AgGeSb (P63mc)

This crystal was modelled from NaGeSb (P63mc; itself a constructed crystal) by replacing Na by Ag.

We optimised the atoms and lattice with plane-wave r2SCAN in our DFT code, keeping the symmetry. For comparison we relaxed it with the hybrid HSE06 (our DFT code), PBEsol (our DFT code) and the machine-learned potential MACE-MPA-0.

Computing times, on virtual CPUs of a shared Intel Xeon server
Method | k-points | One run
r2SCAN (our DFT code) | 11×11×3 | 2.1 min on 1 CPU
PBEsol (our DFT code) | 11×11×3 | 77 s on 1 CPU
r2SCAN+SOC (our DFT code) | 11×11×3 | 4.3 min on 1 CPU
r2SCAN-L (VASP) | 11×11×3 | not given
HSE06 (our DFT code) | 10×10×3 | 2.6 min on 6 CPUs
HISS (our DFT code) | 10×10×3 | 4.5 min on 6 CPUs
MACE-MPA-0 | n/a | under 1 s on 1 CPU
One run is the wall time to compute the 6-atom cell from scratch, at fixed geometry with those k-points, plus any analysis of its bands, orbitals and charges, which differs between methods.

The cell's proportions changed by 26% as it relaxed. HSE06 tends to make a metal's bands too wide and its moments too large, so a GGA is often nearer to measurement. The density of states is a broadened average over interpolated bands, and can be 20% or more from the value at the Fermi level itself.

The crystal is hexagonal (P63mc). Its primitive cell in extended XYZ format, in Å:
6
Lattice="-2.0337 3.5225 0 -2.0337 -3.5225 0 0 0 9.843" pbc="T T T"
Ag -2.034 -1.174 0.015
Ag -2.034 1.174 4.936
Ge 0 0 1.603
Ge 0 0 6.524
Sb -2.034 -1.174 3.073
Sb -2.034 1.174 7.995

Property | Method and value
Formation energy (eV/atom) | r2SCAN gives 0.261, HSE06 gives 0.243, PBEsol gives 0.206, MACE-MPA-0 gives 0.176
Volume per atom (Å³) | r2SCAN gives 23.50, HSE06 gives 23.88, PBEsol gives 22.36, MACE-MPA-0 gives 24.38
Bulk modulus (GPa) | PBEsol gives 69, MACE-MPA-0 gives 44
Density of states at E_F (states/eV per atom) | r2SCAN gives 0.40, HSE06 gives 0.29, PBEsol gives 0.47
Highest phonon at Γ (cm⁻¹) | r2SCAN gives 175, PBEsol gives 150, MACE-MPA-0 gives 139

It has no band gap in r2SCAN. It has none in HSE06 or HISS either. With 15×15×5 k-points in place of 11×11×3, r2SCAN gives a density of states at E_F of 0.33 states/eV per atom.

At 0 K, r2SCAN finds no imaginary vibration at the zone centre. In r2SCAN it is unstable against its elements.